Relaxed structures from a DFT study of these cases:
- an O vacancy with added F near the interface of orthorhombic Hf0.5Zr0.5O2(100) on amorphous SiO2
- an O vacancy near the interface of orthorhombic Hf0.5Zr0.5O2(100) on amorphous SiO2

They can include metastable forms and reference structures, such as a clean host or a free molecule. Learned potentials proposed many of the starting structures, and made any amorphous part.

A periodic cell (FHf25O173Si37Zr25, charge +1), relaxed in r2SCAN:
261
Lattice="11.3069 0 0 0.0483 11.343 0 0 0 25.8547" pbc="T T T"
O 9.677 8 0.005
O 11.181 10.283 0.032
O 6.724 1.074 0.162
O 2.868 6.013 0.169
O 4.937 7.655 0.225
O 9.298 1.891 0.293
O 0.33 6.783 0.323
O 7.255 8.843 0.255
O 4.863 4.112 0.411
O 2.441 10.923 0.374
Zr 2.422 1.849 0.946
Zr 9.107 4.128 0.943
Hf 1.084 4.973 0.927
Hf 3.547 9.293 1.04
Zr 11.287 8.616 1.184
Zr 4.64 5.843 1.291
Zr 6.826 10.698 1.269
Hf 10.463 0.617 1.434
Hf 5.91 2.781 1.363
Hf 8.226 7.406 1.398
O 8.793 10.742 1.745
O 4.249 1.597 1.784
O 10.912 3.694 1.828
O 6.592 6.198 1.857
O 1.855 8.453 1.883
O 7.688 3.329 2.435
O 2.027 3.423 2.442
O 5.32 10.098 2.416
O 0.934 1.099 2.465
O 8.894 5.617 2.587
O 9.908 7.937 2.56
O 6.486 1.032 2.748
O 3.217 5.598 2.676
O 4.159 7.932 2.659
O 11.037 10.243 2.689
O 0.703 6.133 2.943
O 5.288 4.029 3.016
O 7.479 8.677 2.976
O 3.009 10.736 3.047
O 9.785 1.623 3.117
Zr 4.596 0.519 3.619
Zr 0.262 2.863 3.612
Zr 7.056 5.124 3.648
Zr 2.418 7.339 3.613
Zr 9.263 9.71 3.717
Hf 7.948 1.825 4.018
Hf 3.426 4.088 4.02
Hf 10.305 6.311 4.009
Hf 5.642 8.603 3.963
Hf 1.254 10.895 3.984
O 3.49 1.994 4.472
O 10.329 4.249 4.521
O 5.816 6.543 4.473
O 1.238 8.803 4.509
O 8.081 11.11 4.535
O 0.507 1.295 5.044
O 7.295 3.567 5.071
O 2.749 5.826 5.133
O 9.566 8.104 5.061
O 5.06 10.352 5.055
O 1.675 3.567 5.241
O 8.465 5.842 5.226
O 6.171 1.311 5.341
O 3.937 8.098 5.274
O 10.704 10.397 5.276
O 4.679 4.263 5.727
O 0.176 6.531 5.729
O 6.953 8.824 5.692
O 2.465 11.088 5.74
O 9.164 2.026 5.771
Zr 2.311 1.812 6.29
Zr 9.109 4.096 6.296
Zr 4.573 6.358 6.28
Zr 0.07 8.642 6.267
Zr 6.844 10.907 6.287
Hf 10.374 0.647 6.607
Hf 8.12 7.436 6.587
Hf 3.652 9.692 6.625
Hf 5.86 2.895 6.666
Hf 1.364 5.145 6.654
O 6.43 6.241 7.115
O 4.138 1.752 7.217
O 10.949 3.985 7.182
O 1.922 8.579 7.151
O 8.676 10.853 7.177
O 0.827 1.143 7.619
O 7.624 3.452 7.733
O 3.143 5.672 7.705
O 9.879 7.972 7.657
O 5.41 10.253 7.713
O 11.035 10.226 7.831
O 8.787 5.702 7.857
O 4.276 8 7.887
O 6.53 1.175 7.986
O 1.995 3.406 7.952
O 0.75 6.285 8.348
O 7.503 8.574 8.349
O 9.769 1.766 8.443
O 5.242 3.977 8.435
O 3.068 10.832 8.397
Zr 6.94 5.251 8.917
Zr 2.497 7.443 8.88
Zr 9.191 9.763 8.863
Zr 4.75 0.658 8.982
Zr 0.179 2.905 8.96
Hf 1.218 10.85 9.136
Hf 10.214 6.441 9.185
Hf 7.931 1.962 9.341
Hf 5.687 8.738 9.316
Hf 3.425 4.06 9.35
O 5.69 6.653 9.695
O 1.206 8.788 9.687
O 10.337 4.398 9.858
O 3.53 1.98 10.018
O 8.259 11.297 9.973
O 0.625 1.224 10.138
O 2.725 5.838 10.263
O 9.621 8.187 10.261
O 10.684 10.413 10.348
O 7.305 3.733 10.421
O 8.417 6.011 10.415
O 5.078 10.485 10.371
O 6.191 1.483 10.627
O 1.604 3.545 10.644
O 3.859 8.242 10.587
O 0.063 6.617 11.032
O 7.024 8.99 10.957
O 4.666 4.33 11.059
O 2.217 10.832 11.128
O 9.16 2.232 11.154
Zr 0.056 8.739 11.398
Zr 2.179 1.556 11.529
Zr 9.037 4.309 11.517
Zr 4.458 6.43 11.456
Hf 10.021 0.464 11.669
Zr 6.807 11.009 11.683
Hf 1.219 5.257 11.848
Hf 8.226 7.582 11.857
Hf 5.915 3.072 12.096
O 6.388 6.409 12.167
F 1.879 8.276 12.27
Hf 3.541 9.677 12.267
O 10.864 3.998 12.538
O 0.268 1.485 12.646
O 8.52 11.135 12.617
O 2.985 5.856 12.824
O 3.527 0.827 12.916
O 9.896 8.204 12.883
O 11.018 10.319 12.911
O 8.779 5.835 13.012
O 6.132 1.296 13.137
O 7.44 3.842 13.237
O 4.625 7.798 13.17
O 5.292 10.384 13.164
O 1.895 3.254 13.279
Si 0.272 2.879 13.445
O 4.502 3.358 13.55
Si 6.105 7.274 13.587
O 7.306 8.306 13.555
Si 4.869 0.519 13.809
O 0.796 5.872 13.775
Si 10.368 9.293 14.02
O 2.73 9.826 14.078
Si 7.805 5.181 14.166
Si 2.276 6.117 14.333
Si 3.158 3.485 14.397
O 6.47 6.046 14.625
O 0.359 8.704 14.761
O 11.036 2.697 14.903
Si 1.922 8.93 15.141
O 9.257 9.624 15.14
O 2.897 4.874 15.166
O 2.573 7.441 15.178
O 4.796 0.694 15.423
O 2.857 2.32 15.479
O 8.687 4.994 15.497
O 0.372 0.292 15.976
Si 11.058 1.757 16.223
Si 4.109 1.839 16.388
O 9.547 7.355 16.428
O 5.036 3.181 16.535
O 9.505 1.553 16.617
Si 9.259 8.945 16.637
O 1.85 9.574 16.637
Si 9.421 5.773 16.731
O 10.81 4.997 17.044
Si 0.607 10.489 17.137
O 0.54 2.614 17.343
O 7.486 3.083 17.29
O 7.84 9.155 17.44
O 10.526 9.655 17.383
Si 6.035 3.604 17.744
O 3.684 1.394 17.886
Si 8.674 2.172 17.858
Si 11.074 3.806 18.131
O 6.105 5.178 18.141
O 8.645 5.589 18.117
O 0.95 11.291 18.499
O 8.024 0.963 18.693
O 9.712 3.102 18.7
Si 7.106 8.925 18.907
O 5.561 2.767 19.041
Si 7.345 5.82 19.013
O 5.487 9.07 19.18
O 0.653 4.331 19.344
O 7.332 7.391 19.314
Si 4.265 1.855 19.353
O 1.272 6.906 19.689
O 7.819 9.967 19.917
Si 8.459 0.08 19.973
Si 0.336 10.95 19.96
O 10.092 11.295 19.986
O 4.737 0.542 20.14
O 0.535 9.371 20.108
O 3.296 2.66 20.39
O 7.473 5.056 20.422
Si 1.156 5.44 20.374
O 3.087 8.738 20.385
Si 1.555 8.238 20.576
Si 4.695 8.795 20.596
O 2.626 5.099 20.921
O 0.986 0.445 21.134
O 5.08 4.368 21.197
O 8.034 0.88 21.286
O 5.187 7.439 21.342
Si 3.569 3.911 21.425
Si 4.701 0.159 21.719
Si 6.583 4.612 21.694
O 0.177 5.527 21.666
O 5.066 9.93 21.697
O 1.112 7.93 22.111
O 7.217 3.25 22.262
O 3.27 0.426 22.363
Si 7.256 1.655 22.433
Si 1.697 0.657 22.554
O 5.769 1.037 22.554
O 6.498 5.766 22.833
Si 0.46 6.621 22.834
Si 5.462 7.015 22.886
O 3.382 3.675 23.025
O 1.399 2.136 23.146
O 4.086 6.673 23.652
O 10.405 6.789 23.684
O 6.168 8.214 23.744
O 1.234 10.928 23.672
O 8.101 1.403 23.796
O 1.607 6.188 23.875
Si 2.511 2.854 24.122
Si 2.822 6.936 24.662
O 3.309 1.738 24.963
O 2.651 8.469 25.159
Si 5.877 8.678 25.246
Si 7.923 1.911 25.289
Si 10.185 6.454 25.268
Si 1.136 11.11 25.257
O 1.87 3.59 25.478
O 10.677 4.801 25.515
O 7.429 3.413 25.648
O 5.203 10.105 25.631
O 0.59 1.235 25.787
O 8.636 5.909 25.818

A periodic cell (FHf25O173Si37Zr25, charge +2, net moment 1 μB), relaxed in r2SCAN:
261
Lattice="11.3069 0 0 0.0483 11.343 0 0 0 25.8547" pbc="T T T"
O 11.174 10.271 0.033
O 2.817 5.996 0.053
O 6.732 1.087 0.163
O 4.702 7.788 0.234
O 9.299 1.902 0.3
O 0.326 6.766 0.287
O 7.153 8.816 0.277
O 2.438 10.858 0.336
O 4.851 4.17 0.423
Zr 9.092 4.134 0.947
Hf 1.051 4.954 0.94
Zr 2.427 1.852 0.961
Zr 4.604 5.931 1.242
Zr 11.312 8.595 1.174
Zr 6.857 10.731 1.274
Hf 10.476 0.616 1.428
Hf 5.899 2.815 1.356
Hf 8.217 7.419 1.388
Hf 3.641 9.534 1.353
O 1.945 8.441 1.749
O 8.807 10.735 1.721
O 4.26 1.59 1.798
O 10.902 3.702 1.841
O 6.545 6.242 1.833
O 7.686 3.344 2.432
O 2.019 3.429 2.449
O 0.954 1.094 2.471
O 9.918 7.943 2.547
O 5.369 10.136 2.484
O 3.203 5.612 2.609
O 8.865 5.641 2.582
O 6.509 1.057 2.744
O 11.056 10.24 2.679
O 4.178 7.965 2.751
O 0.698 6.169 2.911
O 5.293 4.014 3.034
O 7.501 8.677 2.992
O 3.04 10.732 3.026
O 9.797 1.619 3.112
Zr 0.263 2.87 3.628
Zr 7.046 5.133 3.647
Zr 2.412 7.334 3.622
Zr 4.674 0.582 3.685
Zr 9.279 9.712 3.718
Hf 7.973 1.844 4.021
Hf 3.432 4.104 4.001
Hf 10.296 6.326 4.006
Hf 5.688 8.601 4.028
Hf 1.249 10.915 4
O 3.492 2.011 4.463
O 10.338 4.264 4.513
O 5.839 6.549 4.492
O 1.26 8.816 4.466
O 8.09 11.12 4.528
O 0.511 1.305 5.046
O 7.304 3.583 5.068
O 2.766 5.836 5.095
O 9.579 8.115 5.057
O 5.07 10.369 5.075
O 1.685 3.577 5.237
O 8.48 5.852 5.228
O 6.164 1.326 5.318
O 3.965 8.101 5.32
O 10.736 10.405 5.267
O 4.677 4.269 5.721
O 0.203 6.548 5.699
O 6.976 8.841 5.717
O 2.483 11.098 5.719
O 9.172 2.034 5.767
Zr 2.32 1.826 6.302
Zr 9.113 4.108 6.306
Zr 4.583 6.358 6.305
Zr 0.082 8.647 6.272
Zr 6.858 10.927 6.306
Hf 10.38 0.654 6.619
Hf 8.136 7.437 6.605
Hf 3.664 9.701 6.643
Hf 5.861 2.915 6.672
Hf 1.365 5.152 6.652
O 6.442 6.25 7.12
O 1.926 8.592 7.143
O 4.15 1.756 7.209
O 10.958 3.996 7.175
O 8.691 10.854 7.173
O 0.839 1.145 7.612
O 7.631 3.461 7.731
O 3.139 5.681 7.689
O 9.901 7.974 7.652
O 5.429 10.256 7.72
O 11.041 10.232 7.83
O 2.003 3.41 7.949
O 8.796 5.709 7.862
O 4.277 8.008 7.907
O 6.544 1.182 7.969
O 0.753 6.29 8.338
O 9.78 1.773 8.433
O 5.244 3.987 8.425
O 7.52 8.569 8.358
O 3.079 10.844 8.395
Zr 6.95 5.256 8.931
Zr 2.502 7.445 8.891
Zr 9.202 9.761 8.875
Zr 4.767 0.66 8.989
Zr 0.191 2.909 8.966
Hf 1.229 10.847 9.14
Hf 10.227 6.44 9.198
Hf 7.943 1.963 9.345
Hf 5.697 8.737 9.329
Hf 3.432 4.056 9.362
O 5.698 6.653 9.696
O 1.21 8.787 9.683
O 10.348 4.398 9.86
O 3.544 1.981 10.019
O 8.27 11.298 9.967
O 0.641 1.226 10.125
O 2.731 5.838 10.257
O 9.632 8.186 10.262
O 7.313 3.731 10.416
O 8.428 6.009 10.422
O 10.695 10.413 10.351
O 5.089 10.488 10.368
O 6.201 1.481 10.616
O 1.616 3.542 10.645
O 3.867 8.244 10.592
O 0.075 6.616 11.033
O 7.034 8.99 10.961
O 9.168 2.228 11.147
O 4.677 4.332 11.052
O 2.218 10.825 11.127
Zr 0.065 8.739 11.407
Zr 2.187 1.545 11.533
Zr 9.039 4.306 11.527
Zr 4.461 6.433 11.462
Hf 10.024 0.457 11.673
Zr 6.81 11.005 11.687
Hf 1.221 5.249 11.857
Hf 8.232 7.58 11.87
Hf 5.913 3.065 12.095
O 6.39 6.415 12.166
F 1.887 8.272 12.272
Hf 3.544 9.679 12.29
O 10.866 3.987 12.542
O 0.28 1.475 12.626
O 8.524 11.13 12.617
O 2.991 5.842 12.823
O 3.532 0.791 12.914
O 9.906 8.2 12.886
O 11.024 10.314 12.916
O 8.777 5.828 13.019
O 6.133 1.288 13.129
O 7.436 3.838 13.226
O 4.624 7.799 13.173
O 5.309 10.371 13.171
O 1.893 3.236 13.287
Si 0.271 2.859 13.444
O 4.493 3.335 13.536
Si 6.105 7.274 13.591
O 7.311 8.301 13.563
Si 4.879 0.506 13.816
O 0.804 5.857 13.779
Si 10.38 9.285 14.028
O 2.736 9.815 14.095
Si 7.793 5.173 14.167
Si 2.285 6.099 14.337
Si 3.159 3.465 14.401
O 6.458 6.038 14.62
O 0.371 8.686 14.76
O 11.009 2.632 14.884
O 9.271 9.623 15.146
O 2.906 4.855 15.167
O 2.587 7.422 15.178
Si 1.931 8.908 15.153
O 4.808 0.682 15.427
O 2.867 2.299 15.481
O 8.663 4.971 15.499
O 0.368 0.239 15.998
Si 11.046 1.704 16.215
Si 4.121 1.828 16.392
O 9.529 7.337 16.401
O 5.051 3.167 16.527
O 9.498 1.511 16.626
Si 9.257 8.926 16.635
Si 9.417 5.755 16.717
O 1.857 9.532 16.654
O 10.809 4.972 16.993
Si 0.61 10.437 17.159
O 0.547 2.576 17.306
O 7.498 3.072 17.297
O 7.84 9.154 17.432
O 10.53 9.601 17.403
Si 6.047 3.603 17.736
O 3.697 1.395 17.895
Si 8.685 2.16 17.864
Si 11.093 3.784 18.077
O 6.123 5.183 18.109
O 8.671 5.587 18.124
O 0.963 11.205 18.537
O 8.03 0.966 18.716
O 9.74 3.093 18.683
Si 7.105 8.927 18.896
O 5.561 2.795 19.048
Si 7.353 5.821 18.994
O 0.723 4.325 19.245
O 5.486 9.085 19.169
O 7.323 7.39 19.297
Si 4.274 1.87 19.358
O 1.313 6.912 19.671
O 7.816 9.959 19.917
Si 8.459 0.07 19.986
Si 0.333 10.918 20.001
O 10.091 11.271 20.005
O 4.753 0.563 20.153
Si 1.135 5.43 20.31
O 0.525 9.349 20.263
O 3.305 2.671 20.4
O 7.46 5.056 20.407
O 3.095 8.75 20.416
Si 1.582 8.206 20.617
Si 4.707 8.818 20.588
O 2.545 5.07 20.993
O 0.983 0.467 21.138
O 5.048 4.434 21.211
O 8.027 0.867 21.301
O 5.209 7.46 21.327
Si 3.555 3.915 21.443
O 0.03 5.524 21.506
Si 4.707 0.171 21.727
Si 6.571 4.629 21.68
O 5.08 9.944 21.697
O 7.185 3.256 22.246
O 1.198 7.781 22.155
O 3.272 0.421 22.374
Si 7.25 1.663 22.432
Si 1.699 0.655 22.554
O 5.768 1.038 22.582
O 6.526 5.793 22.824
Si 0.396 6.481 22.757
Si 5.455 7.008 22.857
O 3.416 3.637 23.047
O 1.402 2.125 23.173
O 4.05 6.553 23.535
O 1.528 5.813 23.714
O 10.398 6.741 23.664
O 1.234 10.913 23.666
O 8.109 1.435 23.793
O 6.021 8.221 23.795
Si 2.523 2.836 24.138
Si 2.716 6.645 24.428
O 2.292 8.218 24.79
O 3.321 1.725 24.991
Si 7.928 1.927 25.287
Si 10.17 6.446 25.256
Si 5.75 8.727 25.288
Si 1.125 11.095 25.25
O 1.879 3.567 25.509
O 10.658 4.786 25.522
O 7.418 3.426 25.653
O 5.16 10.184 25.72
O 0.602 1.221 25.796
O 8.624 5.913 25.816
O 9.675 8.002 25.848

A periodic cell (FHf25O173Si37Zr25, charge +1), relaxed in HSE06:
261
Lattice="11.3069 0 0 0.0483 11.343 0 0 0 25.8547" pbc="T T T"
O 9.691 7.982 0.024
O 11.205 10.254 0.059
O 6.746 1.064 0.186
O 2.885 5.996 0.167
O 4.958 7.645 0.241
O 9.314 1.889 0.297
O 0.346 6.778 0.329
O 7.27 8.845 0.266
O 4.9 4.13 0.42
O 2.456 10.917 0.384
Hf 1.096 4.967 0.943
Zr 2.418 1.83 0.956
Zr 9.117 4.123 0.957
Hf 3.559 9.28 1.046
Zr 11.293 8.591 1.206
Zr 4.65 5.837 1.301
Zr 6.832 10.688 1.286
Hf 10.465 0.6 1.442
Hf 5.919 2.78 1.373
Hf 8.229 7.396 1.408
O 4.243 1.619 1.801
O 8.79 10.746 1.765
O 10.912 3.717 1.855
O 6.59 6.205 1.883
O 1.859 8.464 1.897
O 7.69 3.332 2.444
O 5.323 10.1 2.424
O 0.928 1.096 2.469
O 2.019 3.409 2.451
O 8.888 5.614 2.6
O 9.903 7.935 2.57
O 3.211 5.594 2.667
O 4.155 7.929 2.67
O 11.03 10.232 2.7
O 6.48 1.029 2.757
O 0.708 6.161 2.949
O 5.295 4.048 3.016
O 7.485 8.693 2.975
O 9.794 1.632 3.115
O 3.015 10.76 3.056
Zr 4.593 0.517 3.619
Zr 0.258 2.853 3.616
Zr 2.418 7.332 3.613
Zr 7.056 5.122 3.655
Zr 9.262 9.703 3.723
Hf 7.952 1.82 4.024
Hf 3.428 4.084 4.018
Hf 10.306 6.307 4.018
Hf 5.646 8.601 3.97
Hf 1.256 10.888 3.989
O 3.517 1.998 4.489
O 10.353 4.253 4.537
O 5.837 6.547 4.488
O 1.262 8.803 4.522
O 8.105 11.112 4.547
O 0.518 1.29 5.04
O 7.306 3.568 5.069
O 2.759 5.824 5.124
O 9.575 8.102 5.063
O 5.069 10.356 5.054
O 1.685 3.557 5.241
O 8.476 5.834 5.232
O 3.955 8.09 5.284
O 10.715 10.386 5.278
O 6.195 1.306 5.352
O 4.692 4.277 5.721
O 0.189 6.545 5.726
O 6.969 8.838 5.685
O 2.477 11.1 5.736
O 9.181 2.039 5.764
Zr 2.317 1.807 6.285
Zr 9.113 4.092 6.294
Zr 4.577 6.35 6.278
Zr 0.075 8.638 6.265
Zr 6.85 10.901 6.285
Hf 10.376 0.645 6.603
Hf 1.365 5.144 6.649
Hf 8.12 7.435 6.587
Hf 3.654 9.69 6.624
Hf 5.861 2.894 6.664
O 6.426 6.259 7.124
O 4.134 1.772 7.224
O 10.945 4.004 7.191
O 1.917 8.598 7.16
O 8.674 10.868 7.188
O 0.828 1.149 7.605
O 7.626 3.457 7.725
O 3.142 5.682 7.691
O 9.883 7.977 7.652
O 5.412 10.259 7.7
O 11.031 10.228 7.824
O 1.989 3.412 7.947
O 8.778 5.706 7.853
O 4.265 8.007 7.892
O 6.52 1.181 7.987
O 0.758 6.298 8.338
O 7.513 8.593 8.339
O 9.781 1.781 8.432
O 5.251 3.996 8.425
O 3.077 10.849 8.385
Zr 0.183 2.902 8.947
Zr 6.939 5.25 8.908
Zr 2.493 7.443 8.872
Zr 9.201 9.76 8.853
Zr 4.748 0.657 8.971
Hf 1.225 10.843 9.127
Hf 10.218 6.432 9.177
Hf 7.935 1.958 9.332
Hf 3.431 4.056 9.343
Hf 5.692 8.738 9.307
O 5.707 6.659 9.694
O 1.218 8.79 9.69
O 10.355 4.397 9.86
O 3.55 1.983 10.023
O 8.291 11.302 9.979
O 0.646 1.227 10.113
O 2.737 5.841 10.247
O 9.623 8.184 10.247
O 10.694 10.406 10.335
O 5.098 10.491 10.345
O 7.315 3.734 10.405
O 8.428 6 10.405
O 6.208 1.479 10.616
O 1.618 3.541 10.631
O 3.869 8.241 10.584
O 7.032 9.001 10.947
O 4.676 4.343 11.044
O 0.071 6.623 11.014
O 9.163 2.239 11.137
O 2.234 10.844 11.108
Zr 4.462 6.434 11.44
Zr 0.042 8.731 11.38
Zr 2.177 1.551 11.51
Zr 9.041 4.302 11.502
Hf 9.999 0.456 11.65
Zr 6.802 11.011 11.669
Hf 1.219 5.252 11.831
Hf 8.218 7.575 11.841
Hf 5.915 3.071 12.076
O 6.386 6.407 12.153
F 1.862 8.297 12.256
Hf 3.531 9.678 12.265
O 10.864 3.991 12.525
O 0.267 1.482 12.611
O 8.499 11.155 12.608
O 2.982 5.863 12.799
O 3.509 0.813 12.907
O 9.893 8.194 12.865
O 10.991 10.309 12.889
O 8.776 5.824 12.991
O 6.115 1.295 13.112
O 5.286 10.389 13.141
O 7.441 3.841 13.216
O 4.627 7.787 13.157
O 1.891 3.241 13.269
Si 0.27 2.866 13.425
O 4.492 3.344 13.522
O 7.303 8.294 13.539
Si 6.105 7.266 13.572
Si 4.857 0.521 13.791
O 0.803 5.857 13.754
Si 10.357 9.282 14.003
Si 7.803 5.178 14.146
O 2.731 9.812 14.078
Si 2.279 6.112 14.31
Si 3.158 3.479 14.378
O 6.469 6.038 14.604
O 0.352 8.708 14.743
O 11.028 2.669 14.877
O 2.908 4.872 15.137
Si 1.912 8.923 15.135
O 9.25 9.605 15.127
O 2.556 7.432 15.167
O 4.792 0.693 15.404
O 2.866 2.326 15.471
O 8.679 5.001 15.481
O 0.362 0.293 15.984
Si 11.048 1.758 16.214
Si 4.113 1.834 16.376
O 9.535 7.351 16.433
O 5.046 3.166 16.528
O 9.498 1.561 16.614
Si 9.249 8.939 16.629
O 1.831 9.568 16.629
Si 9.406 5.769 16.724
O 10.795 5 17.042
Si 0.593 10.485 17.135
O 0.53 2.627 17.322
O 7.482 3.066 17.31
O 7.833 9.152 17.434
O 10.512 9.652 17.371
Si 6.03 3.59 17.746
O 3.686 1.389 17.873
Si 8.681 2.166 17.867
Si 11.069 3.81 18.123
O 6.094 5.164 18.138
O 8.626 5.577 18.106
O 0.928 11.284 18.501
O 8.059 0.952 18.712
O 9.716 3.1 18.698
Si 7.104 8.918 18.901
O 5.546 2.76 19.039
Si 7.331 5.812 19.005
O 5.49 9.064 19.188
Si 4.253 1.846 19.345
O 0.644 4.33 19.34
O 7.324 7.381 19.295
O 1.284 6.887 19.693
O 7.823 9.954 19.91
Si 8.472 0.061 19.99
Si 0.342 10.927 19.969
O 10.099 11.258 20.032
O 4.715 0.536 20.138
O 0.558 9.35 20.084
O 3.29 2.65 20.385
O 7.451 5.056 20.417
Si 1.158 5.425 20.377
O 3.097 8.708 20.397
Si 1.563 8.218 20.575
Si 4.702 8.788 20.604
O 2.625 5.076 20.918
O 1.001 0.404 21.148
O 5.074 4.339 21.231
O 8.04 0.856 21.303
Si 3.56 3.888 21.431
O 5.205 7.444 21.359
Si 4.696 0.159 21.716
Si 6.582 4.601 21.697
O 0.188 5.518 21.674
O 5.06 9.932 21.695
O 1.095 7.926 22.103
O 7.234 3.241 22.249
O 3.274 0.425 22.379
Si 7.26 1.648 22.435
O 5.771 1.038 22.538
Si 1.699 0.629 22.571
O 6.507 5.757 22.833
Si 0.465 6.616 22.838
Si 5.479 7.011 22.897
O 3.346 3.649 23.026
O 1.382 2.1 23.169
O 4.106 6.67 23.664
O 10.416 6.771 23.699
O 1.247 10.899 23.69
O 8.09 1.402 23.807
O 6.184 8.204 23.761
O 1.624 6.205 23.871
Si 2.492 2.832 24.135
Si 2.842 6.929 24.669
O 3.301 1.731 24.982
O 2.68 8.457 25.174
Si 7.934 1.904 25.303
Si 10.199 6.443 25.284
Si 5.894 8.669 25.261
Si 1.148 11.088 25.273
O 1.861 3.568 25.497
O 10.685 4.797 25.541
O 7.446 3.403 25.669
O 5.221 10.092 25.651
O 0.595 1.208 25.8
O 8.651 5.897 25.84
